Relaxed point defects in Cu2MoO4 (Fddd)

Each is one defect in a periodic cell, named by the atoms that it adds and removes. Nearby atoms may have rearranged, and its site needn't be the most stable one. Unless it was free, the lattice is the bulk crystal's, which may come from another functional.

Zr in place of one Mo atom (Cu20Mo9O40Zr, charge -2), loosely relaxed in r2SCAN:
70
Lattice="0 0 9.9495 -8.9169 -4.63 4.9747 4.4584 -9.26 4.9747" pbc="T T T"
O -2.363 -2.464 2.208
Cu -1.162 -1.135 2.402
Cu 0.986 -3.366 2.535
O -0.03 -6.689 4.828
O -2.22 -4.917 4.812
Cu 1.275 -7.944 4.935
O -6.801 -4.52 4.879
Cu -3.557 -3.693 4.928
Cu -0.904 -0.938 4.926
Cu -5.563 -5.806 5.056
O 0.158 -2.412 5.097
O 2.114 -4.436 5.257
Mo 1.083 -3.398 6.246
Mo -3.307 -8.148 6.25
O -4.256 -9.173 7.338
O -2.259 -7.17 7.306
O 0.014 -4.368 7.289
Cu -1.142 -5.751 7.397
Cu 1.24 -8.193 7.537
Cu -3.404 -3.447 7.535
O -0.008 -9.504 7.619
O -6.573 -6.803 7.592
O 2.309 -6.734 7.648
O -4.52 -4.867 7.645
O -2.2 -2.098 7.608
O -0.132 -0.175 7.65
Mo -1.069 -10.437 8.7
Mo -5.575 -5.832 8.702
Mo -1.157 -1.156 8.697
O -6.567 -4.812 9.742
O -0.134 -11.462 9.816
O -2.019 -9.363 9.752
O -4.622 -6.861 9.799
O -0.213 -2.226 9.758
O -4.348 -11.668 9.856
Cu -3.351 -8.145 9.879
Cu 1.092 -3.473 9.872
Cu -5.576 -10.376 10.032
Cu -1.104 -5.767 10.007
O 2.201 -8.988 10.076
O 0.198 -7.011 10.112
O -2.431 -4.549 10.107
O -4.407 -2.544 10.065
Zr -3.349 -12.724 11.179
Mo 1.165 -8.062 11.173
Mo -3.397 -3.494 11.165
O 0.134 -9.115 12.149
O 2.119 -7.117 12.336
O -6.88 -7.027 12.327
O -4.367 -4.432 12.319
Cu -1.099 -10.417 12.352
O -4.404 -13.72 12.508
O -2.303 -11.733 12.514
Cu -3.179 -8.261 12.486
Cu -5.746 -5.61 12.485
O -4.57 -9.415 12.581
O -1.998 -6.892 12.607
O -0.221 -4.706 12.624
Mo -5.568 -10.391 13.685
Mo -1.117 -5.802 13.692
Cu -3.36 -12.749 14.27
O -4.572 -11.395 14.736
O -6.537 -9.368 14.773
O 2.348 -9.402 14.78
Cu -1.258 -10.551 14.878
O -2.359 -9.11 15.047
O -4.347 -7.123 15.208
Cu -5.416 -10.566 17.464
O -2.091 -11.412 17.595
Cu -3.319 -12.759 18.036

Zr in place of one Mo atom (Cu20Mo9O40Zr, atomic moments summing to 2 μB), loosely relaxed in r2SCAN:
70
Lattice="0 0 9.9495 -8.9169 -4.63 4.9747 4.4584 -9.26 4.9747" pbc="T T T"
O -2.334 -2.464 2.245
Cu -1.124 -1.13 2.449
Cu 1.078 -3.431 2.532
O -0.021 -6.701 4.828
O -2.179 -4.893 4.799
Cu 1.27 -7.972 4.939
O -6.826 -4.51 4.885
Cu -3.49 -3.643 4.915
Cu -5.594 -5.801 5.004
Cu -1.063 -1.098 5.021
O 0.111 -2.485 5.084
O 2.114 -4.48 5.221
Mo -3.334 -8.105 6.232
Mo 1.087 -3.442 6.221
O -4.331 -9.092 7.318
O -2.301 -7.135 7.3
O 0.061 -4.397 7.311
Cu -1.14 -5.747 7.398
Cu 1.265 -8.234 7.549
O -6.555 -6.79 7.582
O 2.351 -6.779 7.589
O -4.539 -4.845 7.612
Cu -3.385 -3.447 7.55
O -0.007 -9.517 7.665
O -2.19 -2.09 7.662
O -0.138 -0.143 7.665
Mo -1.08 -10.443 8.729
Mo -5.556 -5.823 8.686
Mo -1.138 -1.146 8.733
O -6.567 -4.815 9.744
O -4.325 -11.701 9.787
O -0.166 -11.484 9.838
O -2.019 -9.386 9.802
O -4.586 -6.844 9.762
Cu 1.149 -3.45 9.829
O -0.163 -2.205 9.765
Cu -3.298 -8.112 9.863
Cu -5.583 -10.436 9.964
Cu -1.146 -5.813 10.017
O 2.149 -9.046 10.113
O 0.153 -7.067 10.087
O -2.422 -4.539 10.134
O -4.364 -2.514 10.086
Zr -3.332 -12.727 11.202
Mo 1.118 -8.075 11.181
Mo -3.373 -3.482 11.193
O 0.112 -9.093 12.215
O 2.077 -7.074 12.297
O -6.86 -7.045 12.264
O -4.371 -4.417 12.334
Cu -1.13 -10.393 12.422
Cu -5.695 -5.661 12.395
O -2.309 -11.737 12.549
O -4.543 -9.449 12.539
Cu -3.19 -8.244 12.493
O -4.363 -13.721 12.566
O -2.001 -6.881 12.615
O -0.171 -4.737 12.598
Mo -5.557 -10.41 13.634
Mo -1.089 -5.8 13.684
Cu -3.374 -12.776 14.213
O -4.574 -11.409 14.715
O -6.52 -9.386 14.722
O 2.393 -9.396 14.841
Cu -1.176 -10.482 14.991
O -2.348 -9.097 15.086
O -4.34 -7.099 15.134
Cu -5.596 -10.386 17.333
O -2.137 -11.389 17.606
Cu -3.467 -12.611 18.127

Zr in place of one Mo atom (Cu20Mo9O40Zr, charge -1, atomic moments summing to 1 μB), loosely relaxed in r2SCAN:
70
Lattice="0 0 9.9495 -8.9169 -4.63 4.9747 4.4584 -9.26 4.9747" pbc="T T T"
O -2.362 -2.464 2.182
Cu -1.166 -1.132 2.399
Cu 0.972 -3.352 2.541
O -0.02 -6.689 4.828
O -2.226 -4.932 4.808
Cu 1.287 -7.944 4.931
O -6.841 -4.523 4.881
Cu -3.556 -3.701 4.921
Cu -0.866 -0.903 4.909
Cu -5.593 -5.804 5.043
O 0.183 -2.391 5.082
O 2.118 -4.439 5.256
Mo -3.318 -8.138 6.241
Mo 1.085 -3.395 6.235
O -4.266 -9.165 7.331
O -2.272 -7.167 7.301
O 0.004 -4.36 7.267
Cu -1.153 -5.746 7.386
Cu 1.258 -8.213 7.549
Cu -3.41 -3.453 7.532
O -6.597 -6.774 7.579
O 2.335 -6.755 7.633
O -4.532 -4.871 7.612
O -2.213 -2.102 7.646
O 0.004 -9.517 7.667
O -0.121 -0.188 7.664
Mo -1.067 -10.45 8.731
Mo -5.572 -5.831 8.684
Mo -1.159 -1.162 8.716
O -6.539 -4.797 9.747
O -2.023 -9.385 9.78
O -4.62 -6.872 9.759
O -0.219 -2.226 9.782
O -4.358 -11.69 9.875
O -0.153 -11.482 9.855
Cu -3.344 -8.151 9.87
Cu 1.079 -3.482 9.865
Cu -5.586 -10.392 10.021
Cu -1.126 -5.793 10.011
O 2.219 -8.975 10.081
O 0.193 -7.024 10.128
O -2.454 -4.57 10.109
O -4.41 -2.544 10.055
Zr -3.375 -12.739 11.211
Mo 1.168 -8.069 11.182
Mo -3.406 -3.499 11.16
O 0.144 -9.142 12.143
O -6.872 -7.039 12.328
O -4.375 -4.422 12.332
Cu -1.093 -10.445 12.355
O 2.115 -7.124 12.356
Cu -5.734 -5.626 12.449
O -2.317 -11.747 12.543
Cu -3.175 -8.266 12.487
O -4.406 -13.722 12.581
O -4.564 -9.426 12.572
O -1.985 -6.904 12.604
O -0.225 -4.703 12.626
Mo -5.563 -10.395 13.673
Mo -1.111 -5.809 13.691
Cu -3.31 -12.714 14.28
O -4.557 -11.388 14.738
O -6.548 -9.376 14.743
O 2.373 -9.396 14.809
Cu -1.242 -10.53 14.913
O -2.359 -9.1 15.045
O -4.365 -7.117 15.2
Cu -5.449 -10.536 17.429
O -2.095 -11.431 17.625
Cu -3.296 -12.795 18.094
